Relaxed surfaces of MnCuS2 (Pnma)

Miller indices refer to the conventional cell with roughly a = 6.2 Å, b = 3.5 Å, c = 13.1 Å. A slab's termination, or an adsorbate's site, needn't be the most stable one. Unless it was free, the lattice is the bulk crystal's, which may come from another functional.

A (102) slab (12 Cu, 12 Mn and 24 S atoms), relaxed in r2SCAN:
48
Lattice="3.4087 0 0 0 18.1365 0 0 0 27.8503" pbc="T T F"
S 0.852 3.835 6.894
S 2.557 15.622 7.785
Cu 0.852 1.977 7.953
Mn 2.557 4.22 8.457
S 2.557 8.748 8.65
Mn 0.852 14.443 8.841
Cu 2.557 10.855 8.975
S 0.852 0.446 9.429
S 2.557 12.939 9.46
Mn 2.557 16.989 9.772
S 0.852 4.498 10.04
Mn 0.852 8.454 10.232
Cu 0.852 2.318 10.723
S 0.852 15.782 10.936
Cu 2.557 12.202 11.618
S 2.557 7.52 11.652
S 0.852 10.577 11.661
Cu 0.852 5.946 11.753
S 2.557 2.272 12.373
Cu 2.557 15.84 12.521
Mn 2.557 9.574 13.017
S 2.557 13.704 13.288
Mn 0.852 0.977 13.452
S 0.852 5.243 13.895
S 2.557 17.574 13.953
Mn 2.557 3.703 14.395
S 0.852 9.113 14.561
Mn 0.852 13.243 14.831
Cu 0.852 6.976 15.327
S 0.852 2.408 15.475
Cu 2.557 16.871 16.094
Cu 0.852 10.615 16.23
S 2.557 12.24 16.187
S 0.852 15.297 16.196
S 2.557 7.035 16.912
Cu 2.557 2.363 17.125
Mn 2.557 14.364 17.616
S 2.557 0.182 17.808
Mn 0.852 5.828 18.076
S 2.557 4.234 18.419
S 0.852 9.878 18.387
Cu 0.852 11.963 18.872
Mn 2.557 8.375 19.007
S 0.852 14.069 19.198
Mn 0.852 0.461 19.39
Cu 2.557 2.704 19.895
S 0.852 7.195 20.062
S 2.557 0.846 20.954

A (101) slab (8 Cu, 8 Mn and 16 S atoms), relaxed in r2SCAN:
32
Lattice="3.4087 0 0 0 14.1916 0 0 0 25.6067" pbc="T T F"
S 2.557 6.457 6.825
Cu 2.557 8.297 7.877
Mn 0.852 5.636 8.216
S 2.557 13.104 8.38
Mn 0.852 11.651 8.998
S 2.557 10.032 9.116
S 2.557 4.239 9.221
Cu 0.852 2.861 9.613
S 0.852 7.079 10.347
Mn 2.557 13.705 10.72
S 0.852 1.115 10.868
Cu 2.557 8.612 10.903
Mn 2.557 5.683 11.293
S 0.852 12.176 11.405
S 0.852 4.737 12.613
Cu 0.852 2.467 12.671
Cu 2.557 11.726 12.932
S 2.557 9.456 12.989
S 2.557 2.016 14.199
Mn 0.852 8.509 14.309
Cu 0.852 5.58 14.699
S 2.557 13.076 14.736
Mn 0.852 0.487 14.883
S 2.557 7.113 15.255
Cu 2.557 11.33 15.99
S 0.852 9.952 16.381
S 0.852 4.16 16.487
Mn 2.557 2.541 16.605
S 0.852 1.088 17.224
Mn 2.557 8.555 17.386
Cu 0.852 5.895 17.726
S 0.852 7.735 18.777
